Relaxed point defects in SbBi3O8 (P-1)

Each is one defect in a periodic cell, named by the atoms that it adds and removes. Nearby atoms may have rearranged, and its site needn't be the most stable one. Unless it was free, the lattice is the bulk crystal's, which may come from another functional.

One interstitial O atom (Bi15O41Sb5, charge +2), loosely relaxed in r2SCAN:
61
Lattice="-6.1439 5.1576 5.3294 8.6231 4.6907 -0.0172 -1.2837 8.6671 -5.3535" pbc="T T T"
Bi -1.037 10.008 -4.038
Bi 5.826 10.138 -3.887
O 2.823 9.5 -3.803
O 4.715 13.956 -3.601
O 4.036 8.877 -3.531
O 0.277 11.329 -2.912
O -1.651 6.791 -2.804
Bi 0.461 6.721 -2.62
Bi 2.336 11.45 -2.556
O 2.515 6.724 -2.467
O -2.293 11.184 -2.513
O 4.446 11.301 -2.471
O -0.056 8.605 -1.774
O 6.536 8.666 -1.815
O 1.797 13.266 -1.679
Bi -1.031 12.536 -1.391
Bi 1.789 3.303 -1.328
Bi -2.934 7.93 -1.234
Bi 3.863 7.893 -1.155
O -2.588 14.667 -1.007
O 6.863 5.502 -0.862
O 0.209 5.566 -0.861
O -4.529 10.129 -0.898
O 2.21 10.147 -0.915
O 2.061 1.482 -0.151
Sb -4.157 13.763 -0.23
O 3.979 6.039 -0.071
O -2.678 6.095 -0.094
O -0.653 10.793 -0.092
O 1.277 15.468 -0.069
O -0.078 3.119 0.049
Sb -1.358 4.623 -0.022
Sb 5.299 4.583 0.022
Sb 0.609 9.276 -0.016
O -2.886 12.281 -0.035
Sb 2.572 13.96 0.027
O 1.883 7.771 0.106
O 3.79 12.408 0.069
O -0.837 16.887 0.09
O -0.959 8.347 0.826
O 5.723 8.292 0.762
O 3.755 3.666 0.91
O -5.593 12.959 0.864
O 0.915 13.178 0.949
Bi 2.084 5.958 1.291
Bi -2.512 10.604 1.32
Bi 4.108 10.616 1.307
O -0.682 5.308 1.716
O 1.337 9.989 1.713
O -5.327 9.979 1.757
O 3.438 7.247 2.414
O -3.214 7.276 2.404
Bi -1.139 7.203 2.614
Bi 5.526 7.188 2.578
O -1.186 11.781 2.563
Bi 0.864 11.849 2.684
O 2.93 11.866 2.833
O 0.937 7.153 2.859
O -3.609 4.419 3.446
O -1.55 9.029 3.628
Bi 2.232 8.508 3.896

One interstitial O atom (Bi15O41Sb5, charge +4), loosely relaxed in r2SCAN:
61
Lattice="-6.1439 5.1576 5.3294 8.6231 4.6907 -0.0172 -1.2837 8.6671 -5.3535" pbc="T T T"
Bi -1.165 10.05 -4.081
Bi 5.565 10.056 -3.976
O 2.628 9.362 -3.611
O 4.668 14.121 -3.547
O -1.725 6.722 -2.917
O 0.214 11.325 -2.879
Bi 0.365 6.653 -2.709
Bi 2.32 11.298 -2.697
O 2.473 6.462 -2.487
O -2.319 11.244 -2.481
O 4.392 11.266 -2.466
O 6.586 8.673 -1.868
O 1.863 13.206 -1.765
O -0.081 8.503 -1.708
Bi -2.845 7.955 -1.453
Bi 3.686 7.916 -1.353
Bi 1.654 3.412 -1.324
Bi -0.856 12.417 -1.334
O 0.219 5.594 -0.862
O 2.166 10.22 -0.861
O 6.895 5.625 -0.8
O -4.606 10.461 -0.811
O -2.575 14.677 -0.811
O 1.933 1.606 -0.12
Sb -1.378 4.707 -0.1
O -2.6 6.245 -0.141
O 4.023 6.153 -0.121
O -0.793 10.636 -0.07
O -3.117 12.191 -0.062
Sb -4.258 13.962 -0.054
O 1.229 15.362 -0.109
O -0.14 3.169 0.047
Sb 0.656 9.242 0.001
O 3.919 12.587 0.031
Sb 2.422 13.826 0.047
Sb 5.327 4.697 0.059
O 1.945 7.766 0.113
O -0.847 17.008 0.089
O -3.918 11.086 0.309
O 5.609 8.481 0.633
O 0.94 12.811 0.795
O -5.742 12.954 0.795
O 3.759 3.75 0.857
O -0.915 8.348 0.967
Bi 4.168 10.774 1.219
Bi 2.224 5.941 1.316
O -0.753 5.238 1.731
Bi -2.114 10.142 1.744
O -5.543 9.844 1.804
O 1.257 9.951 1.78
O -3.143 7.407 2.409
Bi 5.565 7.472 2.444
O 3.505 7.253 2.487
O -1.166 11.875 2.46
Bi -1.101 7.052 2.708
Bi 0.911 11.877 2.703
O -5.652 7.183 2.836
O 0.962 7.073 2.91
O -3.568 4.607 3.483
O -1.422 9.11 3.575
Bi 2.237 8.47 3.979

One interstitial O atom (Bi15O41Sb5, charge -2), loosely relaxed in r2SCAN:
61
Lattice="-6.1439 5.1576 5.3294 8.6231 4.6907 -0.0172 -1.2837 8.6671 -5.3535" pbc="T T T"
O 3.107 9.984 -4.114
Bi -1.103 10.045 -3.991
Bi 5.525 10.109 -3.954
O 4.767 14.103 -3.619
O 1.86 8.289 -3.112
O -1.705 6.709 -2.869
O 0.226 11.346 -2.888
Bi 0.435 6.738 -2.74
Bi 2.322 11.335 -2.712
O -2.28 11.268 -2.442
O 4.409 11.337 -2.402
O 2.47 6.031 -2.172
O 6.531 8.558 -1.767
O 1.873 13.196 -1.778
O -0.321 8.497 -1.63
Bi 3.56 7.816 -1.517
Bi 1.76 3.316 -1.304
Bi -2.829 7.918 -1.329
Bi -1.002 12.564 -1.276
O -2.575 14.506 -1.064
O 0.152 5.487 -0.981
O 6.843 5.589 -0.886
O -4.554 10.156 -0.9
O 2.106 10.204 -0.919
O 1.154 15.289 -0.202
O 2.007 1.472 -0.059
O -2.644 6.131 -0.118
O -0.734 10.735 -0.122
Sb -1.361 4.631 -0.042
Sb 5.291 4.708 0.017
O 4.09 6.262 -0.031
O 1.833 7.759 0.023
Sb 0.568 9.272 -0.027
Sb 2.54 13.898 -0.038
O -0.087 3.121 0.109
O 3.86 12.441 0.101
Sb -4.157 13.782 0.127
O -0.85 17.03 0.129
O -2.823 12.316 0.18
O -5.915 12.74 0.553
O 1.014 12.909 0.818
O 3.694 3.94 0.928
O 5.74 8.46 0.884
O -0.947 8.379 0.95
Bi 2.171 6.014 1.32
Bi -2.554 10.435 1.321
Bi 4.132 10.654 1.289
O -0.591 5.376 1.64
O -5.419 9.941 1.685
O 1.323 9.989 1.681
O -3.182 7.291 2.427
O 3.464 7.339 2.44
O -1.225 11.772 2.403
Bi 0.852 11.846 2.637
Bi -3.077 2.623 2.671
Bi -1.093 7.177 2.695
O 0.975 7.2 2.882
O 2.934 11.836 2.872
O -3.511 4.471 3.615
O -1.559 9.053 3.658
Bi 2.355 8.495 4.087

One interstitial O atom (Bi15O41Sb5, charge -4), loosely relaxed in r2SCAN:
61
Lattice="-6.1439 5.1576 5.3294 8.6231 4.6907 -0.0172 -1.2837 8.6671 -5.3535" pbc="T T T"
Bi -1.113 10.103 -4.026
Bi 5.733 10.066 -3.879
O 2.384 9.297 -3.677
O 4.652 13.961 -3.535
O 3.748 8.901 -3.326
O 0.093 11.511 -2.973
O -1.633 6.89 -2.877
Bi 0.391 6.707 -2.677
O -2.352 11.226 -2.468
Bi 2.343 11.409 -2.53
O 4.58 11.36 -2.505
O 2.416 6.559 -2.437
O 1.92 13.525 -1.94
O 0.072 8.633 -1.753
O 6.372 8.807 -1.773
Bi -2.895 7.975 -1.319
Bi -0.952 12.5 -1.28
Bi 3.789 7.873 -1.236
O 0.144 5.515 -0.931
O -4.515 10.216 -0.871
O -2.625 14.687 -0.927
O 6.851 5.494 -0.719
O 2.286 10.055 -0.558
Sb -4.182 13.739 -0.172
O 1.997 1.465 -0.144
Sb -1.41 4.658 -0.072
O -2.642 6.203 -0.064
O -0.645 10.691 -0.066
Sb 2.516 13.998 -0.104
O 1.337 15.53 -0.138
O -0.157 3.1 -0.045
Sb 5.301 4.556 0.016
O 4.019 6.034 -0.04
O -2.88 12.263 0.031
O 3.812 12.458 -0.024
O -0.868 16.883 0.048
O 1.8 7.538 0.078
Sb 0.685 9.151 0.092
O 1.018 12.94 0.551
O 3.774 3.618 0.774
O -0.937 8.253 0.815
O 5.73 8.329 0.789
O -5.679 12.858 0.752
Bi 4.066 10.633 1.209
Bi -2.522 10.542 1.34
Bi 2.224 5.831 1.377
O -0.69 5.273 1.688
O -5.453 9.912 1.721
O 1.245 9.686 1.899
O 3.435 7.394 2.301
O -3.134 7.255 2.395
Bi -1.09 7.158 2.625
Bi 5.489 7.22 2.592
O -1.326 11.719 2.573
Bi 0.868 11.851 2.652
O -5.516 7.065 2.825
O 0.963 7.015 2.946
O -3.553 4.457 3.453
O -1.475 9.044 3.54
Bi 2.154 8.561 3.935
Bi -4.328 8.397 3.955

One interstitial O atom (Bi15O41Sb5, charge +3, atomic moments summing to 0.9 μB), loosely relaxed in r2SCAN:
61
Lattice="-6.1439 5.1576 5.3294 8.6231 4.6907 -0.0172 -1.2837 8.6671 -5.3535" pbc="T T T"
Bi -1.038 10.014 -4.051
Bi 5.825 10.128 -3.882
O 2.811 9.497 -3.79
O 4.722 13.952 -3.601
O 4.006 8.866 -3.505
O 0.273 11.33 -2.905
O -1.652 6.786 -2.804
Bi 0.455 6.721 -2.625
Bi 2.342 11.459 -2.552
O 2.524 6.712 -2.46
O -2.304 11.184 -2.524
O 4.449 11.29 -2.474
O -0.056 8.604 -1.772
O 6.514 8.67 -1.814
O 1.776 13.272 -1.677
Bi -1.039 12.529 -1.419
Bi 1.794 3.313 -1.331
Bi -2.93 7.929 -1.245
Bi 3.867 7.866 -1.157
O -2.574 14.654 -0.999
O 6.871 5.497 -0.863
O 0.209 5.573 -0.858
O -4.535 10.147 -0.894
O 2.227 10.128 -0.926
Sb -4.163 13.765 -0.233
O 2.065 1.49 -0.145
O 3.991 6.043 -0.054
O -2.669 6.107 -0.087
O -0.659 10.802 -0.096
O 1.277 15.468 -0.058
O -0.092 3.12 0.038
Sb -1.364 4.629 -0.027
Sb 5.308 4.576 0.022
Sb 0.613 9.278 -0.02
O -2.86 12.293 -0.014
Sb 2.573 13.964 0.029
O 1.892 7.759 0.082
O 3.781 12.407 0.052
O -0.842 16.873 0.086
O 5.694 8.294 0.741
O -0.96 8.364 0.831
O 3.754 3.671 0.91
O -5.588 12.953 0.86
O 0.911 13.185 0.958
Bi 2.082 5.947 1.304
Bi -2.489 10.609 1.333
Bi 4.109 10.624 1.302
O -0.684 5.299 1.72
O 1.343 9.997 1.7
O -5.302 9.978 1.759
O 3.428 7.249 2.411
O -3.212 7.283 2.406
Bi -1.141 7.204 2.615
Bi 5.513 7.182 2.573
O -1.182 11.785 2.578
Bi 0.877 11.854 2.691
O 0.932 7.156 2.849
O 2.938 11.871 2.831
O -3.6 4.417 3.442
O -1.558 9.035 3.627
Bi 2.229 8.501 3.902

One interstitial O atom (Bi15O41Sb5, charge +1, atomic moments summing to 0.9 μB), loosely relaxed in r2SCAN:
61
Lattice="-6.1439 5.1576 5.3294 8.6231 4.6907 -0.0172 -1.2837 8.6671 -5.3535" pbc="T T T"
Bi -1.043 10.02 -4.02
Bi 5.769 10.105 -3.985
O 2.594 9.472 -3.726
O 4.724 13.975 -3.615
O 3.76 8.878 -3.412
O 0.271 11.347 -2.889
O -1.658 6.765 -2.838
Bi 0.429 6.704 -2.633
Bi 2.337 11.473 -2.551
O -2.284 11.201 -2.503
O 4.417 11.322 -2.479
O 2.488 6.695 -2.431
O -0.04 8.597 -1.773
O 6.592 8.618 -1.784
O 1.837 13.305 -1.721
Bi -1.024 12.528 -1.357
Bi 1.787 3.299 -1.332
Bi -2.901 7.914 -1.277
Bi 3.867 7.887 -1.146
O 6.852 5.571 -0.871
O -4.497 10.138 -0.895
O 2.202 10.167 -0.896
O -2.609 14.714 -0.942
O 0.205 5.567 -0.85
O 2.026 1.475 -0.16
Sb -4.19 13.76 -0.239
O 3.978 6.03 -0.078
O -2.669 6.079 -0.114
O -0.68 10.766 -0.105
O 1.342 15.455 -0.116
Sb -1.348 4.611 -0.013
Sb 5.319 4.596 0
Sb 0.613 9.272 -0.015
O -2.895 12.299 -0.016
Sb 2.603 13.952 0.019
O -0.036 3.138 0.097
O 1.895 7.772 0.119
O 3.841 12.421 0.068
O -0.789 16.971 0.054
O -0.938 8.328 0.834
O 5.731 8.293 0.777
O -5.622 12.921 0.83
O 3.783 3.646 0.882
O 1.038 13.041 0.883
Bi 2.093 5.961 1.304
Bi -2.522 10.615 1.339
Bi 4.113 10.627 1.292
O -0.693 5.31 1.738
O 1.32 9.981 1.717
O -5.308 9.967 1.761
O -3.195 7.262 2.411
O 3.457 7.259 2.391
O -1.188 11.847 2.512
Bi -1.122 7.208 2.632
Bi 5.539 7.19 2.586
Bi 0.877 11.858 2.659
O 0.954 7.143 2.882
O 2.949 11.838 2.852
O -3.594 4.428 3.424
O -1.536 9.06 3.595
Bi 2.264 8.512 3.921

One interstitial O atom (Bi15O41Sb5, charge -1, atomic moments summing to 0.9 μB), loosely relaxed in r2SCAN:
61
Lattice="-6.1439 5.1576 5.3294 8.6231 4.6907 -0.0172 -1.2837 8.6671 -5.3535" pbc="T T T"
Bi -1.097 10.037 -4.045
Bi 5.572 10.073 -3.973
O 2.879 9.727 -3.894
O 4.764 14.036 -3.599
O 2.182 7.918 -2.972
O -1.702 6.686 -2.875
O 0.218 11.347 -2.915
Bi 0.429 6.706 -2.674
Bi 2.299 11.363 -2.683
O -2.298 11.248 -2.489
O 4.385 11.308 -2.458
O 2.506 5.969 -2.03
O 6.542 8.588 -1.779
O 1.855 13.232 -1.784
O -0.236 8.545 -1.708
Bi -2.875 7.908 -1.358
Bi 1.755 3.342 -1.327
Bi 3.688 7.838 -1.341
Bi -1.032 12.561 -1.342
O -2.592 14.662 -1.007
O 0.132 5.541 -0.906
O 6.835 5.599 -0.88
O -4.55 10.162 -0.909
O 2.12 10.189 -0.927
O 1.986 1.495 -0.151
O 1.209 15.359 -0.16
O -2.677 6.124 -0.125
O -0.716 10.769 -0.135
Sb -1.386 4.634 -0.028
Sb 5.305 4.665 0.019
Sb 0.57 9.288 -0.036
Sb -4.16 13.814 -0.031
Sb 2.548 13.922 -0.036
O -0.093 3.147 0.095
O 4.099 6.204 0.057
O 1.836 7.772 0.072
O -2.841 12.34 0.068
O 3.839 12.438 0.06
O -0.842 16.999 0.102
O -5.818 12.898 0.695
O 5.708 8.419 0.849
O 1.013 12.976 0.835
O 3.722 3.802 0.874
O -0.967 8.388 0.891
Bi 2.133 6.005 1.324
Bi -2.55 10.529 1.327
Bi 4.116 10.666 1.287
O -0.661 5.365 1.688
O -5.371 9.965 1.687
O 1.299 10.002 1.687
O -3.199 7.323 2.402
O 3.44 7.323 2.442
O -1.235 11.866 2.405
Bi 5.525 7.27 2.616
Bi 0.844 11.864 2.635
Bi -1.117 7.222 2.659
O 2.921 11.87 2.84
O 0.959 7.2 2.879
O -3.537 4.462 3.55
O -1.533 9.101 3.614
Bi 2.316 8.506 4.04

One interstitial O atom (Bi15O41Sb5, charge -3, atomic moments summing to 0.9 μB), loosely relaxed in r2SCAN:
61
Lattice="-6.1439 5.1576 5.3294 8.6231 4.6907 -0.0172 -1.2837 8.6671 -5.3535" pbc="T T T"
Bi -1.088 10.064 -4.015
Bi 5.695 10.071 -3.915
O 2.34 9.279 -3.672
O 4.644 13.966 -3.578
O 3.723 8.896 -3.33
O 0.104 11.464 -2.956
O -1.621 6.816 -2.853
Bi 0.417 6.702 -2.679
O -2.345 11.217 -2.479
Bi 2.348 11.399 -2.549
O 4.592 11.364 -2.513
O 2.451 6.573 -2.417
O 0.05 8.621 -1.762
O 6.493 8.697 -1.786
O 1.808 13.453 -1.834
Bi -2.874 7.946 -1.32
Bi -0.967 12.492 -1.318
Bi 3.777 7.923 -1.224
O 0.175 5.503 -0.912
O -4.523 10.169 -0.907
O -2.642 14.707 -0.926
O 6.843 5.55 -0.759
O 2.277 10.06 -0.597
O 1.971 1.45 -0.171
Sb -4.195 13.74 -0.173
Sb -1.379 4.628 -0.052
O -2.653 6.14 -0.095
O 4.004 6.062 -0.064
O -0.645 10.707 -0.077
Sb 2.538 13.972 -0.068
O 1.334 15.499 -0.118
O -0.113 3.101 0.012
Sb 5.284 4.58 -0.011
O -2.899 12.259 0.007
O 3.824 12.439 -0.015
O -0.856 16.926 0.041
O 1.814 7.579 0.096
Sb 0.67 9.18 0.063
O 3.748 3.639 0.736
O -5.703 12.853 0.742
O 1.049 12.959 0.733
O -0.931 8.254 0.811
O 5.73 8.328 0.787
Bi 4.061 10.645 1.219
Bi -2.516 10.569 1.341
Bi 2.198 5.847 1.368
O -0.69 5.283 1.706
O -5.356 9.935 1.705
O 1.247 9.765 1.872
O 3.433 7.357 2.332
O -3.169 7.26 2.399
O -1.272 11.785 2.535
Bi -1.105 7.175 2.633
Bi 5.5 7.209 2.581
Bi 0.861 11.836 2.66
O -5.596 7.128 2.822
O 0.958 7.046 2.93
O -3.569 4.447 3.45
O -1.473 9.083 3.509
Bi -4.342 8.426 3.989
Bi 2.195 8.526 3.95

Bi in place of one Sb atom (Bi16O40Sb4, charge -2), relaxed in r2SCAN:
60
Lattice="-6.1439 5.1576 5.3294 8.6231 4.6907 -0.0172 -1.2837 8.6671 -5.3535" pbc="T T T"
Bi -1.053 9.992 -3.987
Bi 5.568 10.065 -4
O 4.718 14.012 -3.615
O 2.649 9.376 -3.477
O 0.213 11.402 -2.906
O 6.751 11.395 -2.889
Bi 0.341 6.674 -2.666
Bi 2.287 11.32 -2.652
O 2.579 6.555 -2.451
O 4.342 11.268 -2.474
O -2.287 11.207 -2.438
O 6.655 8.604 -1.79
O -0.202 8.732 -1.737
O 1.871 13.206 -1.745
Bi 1.66 3.388 -1.403
Bi 3.759 7.915 -1.36
Bi -2.902 7.869 -1.34
Bi -0.971 12.541 -1.32
O 6.854 5.571 -0.863
O -4.545 10.178 -0.875
O -2.456 14.849 -0.861
O 2.139 10.228 -0.837
O 0.214 5.498 -0.705
O 1.998 1.688 -0.074
O -2.656 6.069 -0.111
O 4.018 6.142 -0.102
Bi -4.156 13.879 -0.066
O 1.267 15.35 -0.093
Sb -1.35 4.588 0.02
Sb 5.305 4.648 -0.012
O 1.881 7.775 0.034
Sb 0.58 9.29 -0.037
O -0.664 10.818 -0.043
O 3.856 12.343 0.031
Sb 2.595 13.863 0.007
O -0.104 3.077 0.103
O -2.764 12.326 0.098
O -0.822 16.992 0.068
O -5.884 12.977 0.619
O -0.93 8.289 0.832
O 5.716 8.294 0.776
O 1.036 12.943 0.842
O 3.771 3.74 0.868
Bi 2.126 5.988 1.254
Bi -2.529 10.555 1.349
Bi 4.157 10.593 1.291
O -5.267 9.742 1.73
O 1.282 9.927 1.731
O -0.775 5.27 1.826
O 3.465 7.268 2.41
O -3.186 7.248 2.452
O -1.166 11.882 2.45
Bi -1.1 7.219 2.645
Bi 5.547 7.233 2.611
Bi 0.882 11.833 2.643
O 0.977 7.149 2.857
O 2.951 11.747 2.882
O -3.499 4.491 3.379
O -1.513 9.117 3.562
Bi 2.322 8.468 4.028

Bi in place of one O atom (Bi16O39Sb5, charge +1), loosely relaxed in r2SCAN:
60
Lattice="-6.1439 5.1576 5.3294 8.6231 4.6907 -0.0172 -1.2837 8.6671 -5.3535" pbc="T T T"
Bi -1.645 9.394 -4.246
Bi 5.539 10.228 -3.937
O 4.866 14.071 -3.705
O 2.951 9.272 -3.623
O -1.749 6.987 -2.943
O -1.317 10.998 -2.676
Bi 0.322 6.668 -2.62
Bi 2.214 11.159 -2.607
O 4.298 11.387 -2.47
Bi -4.045 11.592 -2.522
O 2.407 6.5 -2.448
O 6.462 8.625 -1.958
O 0.166 8.595 -1.754
O 1.742 13.264 -1.713
Bi 3.726 7.967 -1.469
Bi -3.131 8.045 -1.27
O 0.038 5.516 -0.854
O 6.82 5.583 -0.895
O -2.511 14.789 -0.866
O -4.516 10.13 -0.804
Bi -0.747 12.603 -0.743
O 2.248 10.203 -0.601
Sb -1.617 4.653 -0.179
O -2.81 6.174 -0.228
O 4.146 6.221 -0.24
Sb 5.26 4.634 -0.056
O 1.256 15.447 -0.061
O -0.447 2.998 -0.015
O -0.667 10.628 -0.019
O -2.838 12.302 -0.022
Sb 2.53 13.966 -0.042
O -0.814 17.053 0.049
O 2.031 1.757 0.108
O 2.026 7.74 0.101
Sb 0.682 9.158 0.072
O 3.786 12.447 0.134
Sb -4.129 13.96 0.052
O 5.5 8.498 0.69
O -0.879 8.162 0.807
O 0.954 12.894 0.785
O 3.783 3.892 0.917
O -5.609 12.926 0.901
Bi 4.018 10.507 1.166
Bi -2.629 10.527 1.291
Bi 0.939 3.643 1.391
Bi 2.64 6.138 1.398
O -0.841 5.138 1.682
O -5.5 9.871 1.813
O 1.223 9.847 1.87
O -3.139 7.193 2.319
O -1.249 11.888 2.297
O 3.722 7.49 2.523
Bi -1.033 7.151 2.645
Bi 0.818 11.811 2.626
O 2.891 11.74 2.828
O 1.039 7.08 2.873
O -1.565 9.045 3.534
O -3.656 4.763 3.725
Bi -4.29 8.374 3.675
Bi 2.347 8.476 3.926

Bi in place of one O atom (Bi16O39Sb5, charge +3), loosely relaxed in r2SCAN:
60
Lattice="-6.1439 5.1576 5.3294 8.6231 4.6907 -0.0172 -1.2837 8.6671 -5.3535" pbc="T T T"
O 0.619 7.887 -4.245
Bi 5.62 10.218 -4.093
O 4.586 14.13 -3.732
O 2.723 9.353 -3.624
Bi 0.693 9.79 -3.008
O -1.618 6.715 -2.851
Bi 0.4 6.435 -2.627
O -2.284 11.092 -2.571
O 2.449 6.593 -2.464
O 4.689 11.441 -2.512
Bi 2.674 11.833 -2.414
O 6.619 8.688 -1.791
O 1.874 13.743 -1.841
O -0.073 8.312 -1.578
Bi 3.711 7.965 -1.323
Bi -1.115 12.496 -1.342
Bi 1.799 3.224 -1.243
Bi -2.63 7.901 -1.223
O 1.908 9.991 -1.055
O 6.643 5.785 -0.909
O -2.423 14.709 -0.892
O 0.239 5.493 -0.761
O -4.448 10.265 -0.803
O 3.891 6.155 -0.179
O -0.709 10.64 -0.188
O 3.666 12.385 -0.156
O 2.088 1.44 -0.091
Sb 5.119 4.656 -0.146
Sb -4.006 13.824 -0.072
Sb -1.363 4.602 0.028
O -2.62 6.121 -0.05
O -2.747 12.31 0.02
Sb 2.563 14.074 -0.042
O 1.398 15.664 -0.004
O -0.813 17.203 0.047
O -0.097 3.089 0.17
O 1.922 7.763 0.18
Sb 0.61 9.193 0.162
O 0.979 13.08 0.709
O 3.712 3.731 0.781
O 5.727 8.341 0.835
Bi -0.7 1.161 0.871
O -0.979 8.276 0.881
Bi 2.165 5.974 1.349
Bi 4.093 10.7 1.263
Bi -2.468 10.514 1.365
O -0.695 5.256 1.808
O -5.305 9.779 1.762
O 1.276 10.037 1.8
O 3.47 7.472 2.326
O -3.209 7.252 2.434
O -1.208 11.946 2.389
Bi 0.859 12.023 2.537
Bi -1.122 7.151 2.65
Bi -3.12 2.632 2.714
O 0.952 7.207 2.884
O 2.905 11.808 2.896
O -1.577 9.099 3.443
O -3.495 4.504 3.603
Bi 2.289 8.564 3.859

Bi in place of one O atom (Bi16O39Sb5, charge +5), loosely relaxed in r2SCAN:
60
Lattice="-6.1439 5.1576 5.3294 8.6231 4.6907 -0.0172 -1.2837 8.6671 -5.3535" pbc="T T T"
Bi -1.11 10.032 -4.017
Bi 5.573 9.969 -3.978
O 2.737 9.27 -3.673
O 4.694 13.937 -3.536
Bi 2.295 11.125 -2.866
O 6.87 11.319 -2.931
O 0.221 11.326 -2.839
Bi 0.308 6.622 -2.69
O 2.428 6.637 -2.459
O 4.326 11.15 -2.477
O -2.345 11.282 -2.515
Bi -1.528 13.138 -1.876
O 6.512 8.582 -1.759
O -0.038 8.477 -1.714
O 1.809 12.915 -1.532
Bi -2.987 7.876 -1.404
Bi 3.934 7.868 -1.387
Bi 1.718 3.292 -1.295
O -2.714 14.805 -1.017
O -4.429 10.191 -0.866
O 1.93 10.159 -0.88
O 0.149 5.603 -0.834
O 6.951 5.486 -0.719
Bi 0.434 11.658 -0.309
O -2.714 6.094 -0.164
O 4.12 6.125 -0.073
Sb -4.221 13.8 -0.062
O 1.246 15.245 -0.121
O 2.024 1.535 -0.026
Sb -1.425 4.644 -0.046
O -2.784 12.431 -0.012
Sb 2.714 13.948 -0.012
O -0.895 16.848 0.033
O -0.124 3.173 0.138
Sb 5.347 4.587 0.057
Sb 0.715 8.751 0.062
O 3.919 12.422 0.085
O 2.202 7.645 0.172
O -1.065 8.422 0.744
O 5.645 8.366 0.799
O -5.718 12.83 0.802
O 3.719 3.759 0.86
O 1.3 12.982 1.093
Bi 2.316 5.787 1.28
Bi 4.207 10.618 1.307
Bi -2.81 10.666 1.283
O 1.024 10.161 1.436
O -0.921 5.463 1.715
O -5.178 9.959 1.726
O -1.102 11.894 2.292
O -3.229 7.373 2.413
O 3.449 6.994 2.609
Bi 5.5 7.216 2.576
O 0.888 7.298 2.649
Bi -1.187 7.47 2.65
Bi 0.898 11.813 2.917
O 2.938 11.701 2.97
O -3.554 4.437 3.521
O -1.55 9.263 3.597
Bi 2.292 8.358 4.054

Bi in place of one O atom (Bi16O39Sb5, charge -1), loosely relaxed in r2SCAN:
60
Lattice="-6.1439 5.1576 5.3294 8.6231 4.6907 -0.0172 -1.2837 8.6671 -5.3535" pbc="T T T"
Bi -1.709 9.141 -4.265
Bi 5.514 10.215 -3.978
O 4.841 13.998 -3.69
O 2.903 9.188 -3.426
O -1.707 7.101 -2.964
O -1.436 10.722 -2.761
Bi 0.373 6.688 -2.641
Bi -4.018 11.544 -2.56
Bi 2.282 11.153 -2.483
O 2.423 6.384 -2.382
O 4.368 11.349 -2.421
O 6.477 8.65 -1.951
O 0.31 8.619 -1.791
O 1.713 13.347 -1.748
Bi 3.659 7.924 -1.36
Bi -3.12 8.03 -1.183
O 0.017 5.575 -0.886
O 6.734 5.617 -0.893
O -4.517 10.078 -0.798
Bi -0.842 12.676 -0.798
O 2.313 10.109 -0.52
O -2.203 14.673 -0.481
O -0.335 2.96 -0.169
Sb -1.543 4.587 -0.155
Sb 5.193 4.63 -0.064
O -2.721 6.161 -0.119
O 4.08 6.208 -0.096
Sb 2.493 13.992 -0.061
O 1.261 15.508 -0.058
O -0.593 10.689 -0.022
O -2.81 12.21 0.022
O 3.629 12.355 -0.021
O -0.799 17.095 0.039
O 2.145 1.693 0.079
Sb 0.677 9.144 0.089
Sb -3.997 13.933 0.128
O 1.962 7.671 0.168
O 5.552 8.432 0.68
O -0.917 8.275 0.775
O -5.51 12.846 0.834
O 0.863 12.964 0.757
O 3.826 3.778 0.966
Bi 4.068 10.589 1.238
Bi 0.982 3.345 1.404
Bi -2.443 10.392 1.368
Bi 2.527 6.052 1.513
O -0.684 4.858 1.644
O -5.567 9.837 1.823
O 1.195 9.863 1.896
O -3.364 7.57 2.103
O -1.255 11.894 2.353
O 3.734 7.464 2.52
Bi -1.149 7.071 2.646
Bi 0.793 11.84 2.634
O 2.845 11.78 2.792
O 1.074 7.135 2.852
O -1.66 9.138 3.543
O -3.295 4.913 3.641
Bi -4.396 8.517 3.653
Bi 2.305 8.495 3.825

Bi in place of one O atom (Bi16O39Sb5, charge -3), loosely relaxed in r2SCAN:
60
Lattice="-6.1439 5.1576 5.3294 8.6231 4.6907 -0.0172 -1.2837 8.6671 -5.3535" pbc="T T T"
Bi 5.466 10.274 -3.985
Bi -1.31 9.315 -3.878
O 4.976 14.048 -3.715
O 2.812 9.153 -3.44
O -1.925 7.174 -3.044
Bi 0.319 6.576 -2.568
Bi 2.12 11.16 -2.639
Bi -3.998 11.601 -2.553
O -1.176 11.18 -2.541
O 4.215 11.362 -2.504
O 2.511 6.39 -2.431
O 6.535 8.594 -1.943
O 0.085 8.814 -1.909
O 1.626 13.334 -1.732
Bi 3.66 7.959 -1.5
Bi -3.188 8.018 -1.315
O 6.81 5.491 -1.014
O -4.595 10.066 -0.909
Bi -0.859 12.667 -0.806
O 2.25 10.132 -0.678
O 0.142 5.181 -0.605
O -2.372 14.712 -0.521
O -2.748 6.121 -0.281
Sb -1.639 4.52 -0.119
O 4.221 6.337 -0.121
O 3.632 12.308 -0.078
Sb 2.506 13.931 -0.052
O -0.931 16.985 -0.1
Sb 5.28 4.711 -0.047
O 1.879 7.656 -0.036
Sb 0.637 9.194 -0.028
O -2.899 12.198 -0.031
O 1.298 15.483 0.034
O -0.592 2.787 0.15
O -0.594 10.748 0.055
Sb -4.084 13.926 0.093
O 2.126 1.722 0.164
O -0.874 8.24 0.702
O 5.422 8.513 0.735
O -5.594 12.893 0.806
O 0.962 12.922 0.792
O 3.831 3.947 0.952
Bi 0.896 3.757 1.232
Bi 4.04 10.557 1.191
Bi -2.504 10.434 1.361
Bi 2.652 6.216 1.487
O -0.902 4.917 1.771
O -5.337 9.65 1.759
O 1.291 9.853 1.778
O -3.291 7.451 2.068
O -1.224 11.941 2.279
O 3.758 7.622 2.549
Bi 0.826 11.784 2.584
Bi -1.057 7.19 2.697
O 1.179 7.192 2.869
O 2.875 11.69 2.895
O -1.712 9.24 3.55
O -3.411 4.906 3.617
Bi -4.329 8.473 3.561
Bi 2.326 8.548 4.002
